Relaxed point defects in ScCdHf2N2 (P63/mmc)

Each is one defect in a periodic cell, named by the atoms that it adds and removes. Nearby atoms may have rearranged, and its site needn't be the most stable one. Unless it was free, the lattice is the bulk crystal's, which may come from another functional.

One N vacancy (Cd18Hf36N35Sc18), relaxed in LDA:
107
Lattice="-9.5888 0 0 4.7944 -8.3041 0 0 0 19.3584" pbc="T T T"
Sc -3.196 -5.536 0.001
Sc 0 -5.536 0
Sc 3.196 -5.536 0.001
Sc -1.598 -2.768 0
Sc 1.598 -2.768 0
Sc 0 -0.001 0.001
N -3.195 -7.382 1.326
N 0 -7.38 1.324
N 3.195 -7.382 1.326
N -4.794 -4.612 1.326
N -1.598 -4.613 1.325
N 1.598 -4.613 1.325
N -6.394 -1.846 1.324
N -3.195 -1.846 1.324
N 0 -1.846 1.325
Hf -4.794 -6.459 2.428
Hf -1.598 -6.458 2.433
Hf 1.598 -6.458 2.433
Hf -6.393 -3.691 2.433
Hf -3.196 -3.691 2.433
Hf 0 -3.691 2.432
Hf -7.991 -0.923 2.433
Hf -4.794 -0.923 2.424
Hf -1.598 -0.923 2.433
Cd -4.794 -8.299 4.837
Cd -6.388 -5.539 4.837
Cd -3.201 -5.539 4.837
Cd 0 -5.535 4.839
Cd -4.794 -2.755 4.83
Cd -1.597 -2.769 4.839
Cd 1.597 -2.769 4.839
Cd -6.381 -0.006 4.83
Cd -3.207 -0.006 4.83
Hf -1.593 -6.47 7.231
Hf 1.593 -6.47 7.231
Hf -6.385 -3.681 7.231
Hf -3.203 -3.681 7.231
Hf -7.979 -0.921 7.231
Hf -1.61 -0.921 7.231
Hf -4.794 -6.459 7.251
Hf 0 -3.691 7.253
Hf -4.794 -0.923 7.253
N -3.2 -7.379 8.364
N 0 -7.379 8.356
N 3.2 -7.379 8.364
N -4.794 -4.618 8.364
N -1.599 -4.614 8.355
N 1.599 -4.614 8.355
N -6.395 -1.847 8.356
N -3.194 -1.847 8.356
N 0 -1.844 8.355
Sc -3.154 -5.512 9.637
Sc 3.154 -5.512 9.637
Sc 0 -0.049 9.637
Sc -1.609 -8.298 9.678
Sc 1.609 -8.298 9.678
Sc 0 -5.54 9.676
Sc -7.987 -2.766 9.676
Sc -4.794 -2.781 9.678
Sc -1.602 -2.766 9.676
N -1.6 -6.457 11.009
N 1.6 -6.457 11.009
N -6.393 -3.694 11.009
N -3.196 -3.694 11.009
N 0 -3.691 11.005
N -7.994 -0.922 11.009
N -4.794 -0.923 10.999
N -1.595 -0.922 11.009
Hf 0 -7.386 12.11
Hf -1.612 -4.621 12.099
Hf 1.612 -4.621 12.099
Hf -6.389 -1.843 12.11
Hf -3.2 -1.843 12.11
Hf 0 -1.829 12.099
Hf -3.178 -7.392 12.15
Hf 3.178 -7.392 12.15
Hf -4.794 -4.592 12.15
Cd -3.184 -5.529 14.531
Cd 0 -5.542 14.511
Cd 3.184 -5.529 14.531
Cd -7.986 -2.765 14.511
Cd -4.794 -2.759 14.521
Cd -1.603 -2.765 14.511
Cd -6.385 -0.005 14.521
Cd -3.204 -0.005 14.521
Cd 0 -0.014 14.531
Hf -3.196 -7.382 16.931
Hf 0 -7.382 16.925
Hf 3.196 -7.382 16.931
Hf -4.794 -4.613 16.931
Hf -1.598 -4.613 16.927
Hf 1.598 -4.613 16.927
Hf -6.392 -1.845 16.925
Hf -3.196 -1.845 16.925
Hf 0 -1.846 16.927
N -4.794 -6.459 18.035
N -1.597 -6.458 18.036
N 1.597 -6.458 18.036
N -6.393 -3.69 18.036
N -3.196 -3.69 18.036
N 0 -3.691 18.035
N -7.99 -0.924 18.036
N -4.794 -0.923 18.034
N -1.598 -0.924 18.036
Sc -4.794 -2.768 19.356
Sc -6.393 0 19.356
Sc -3.196 0 19.356
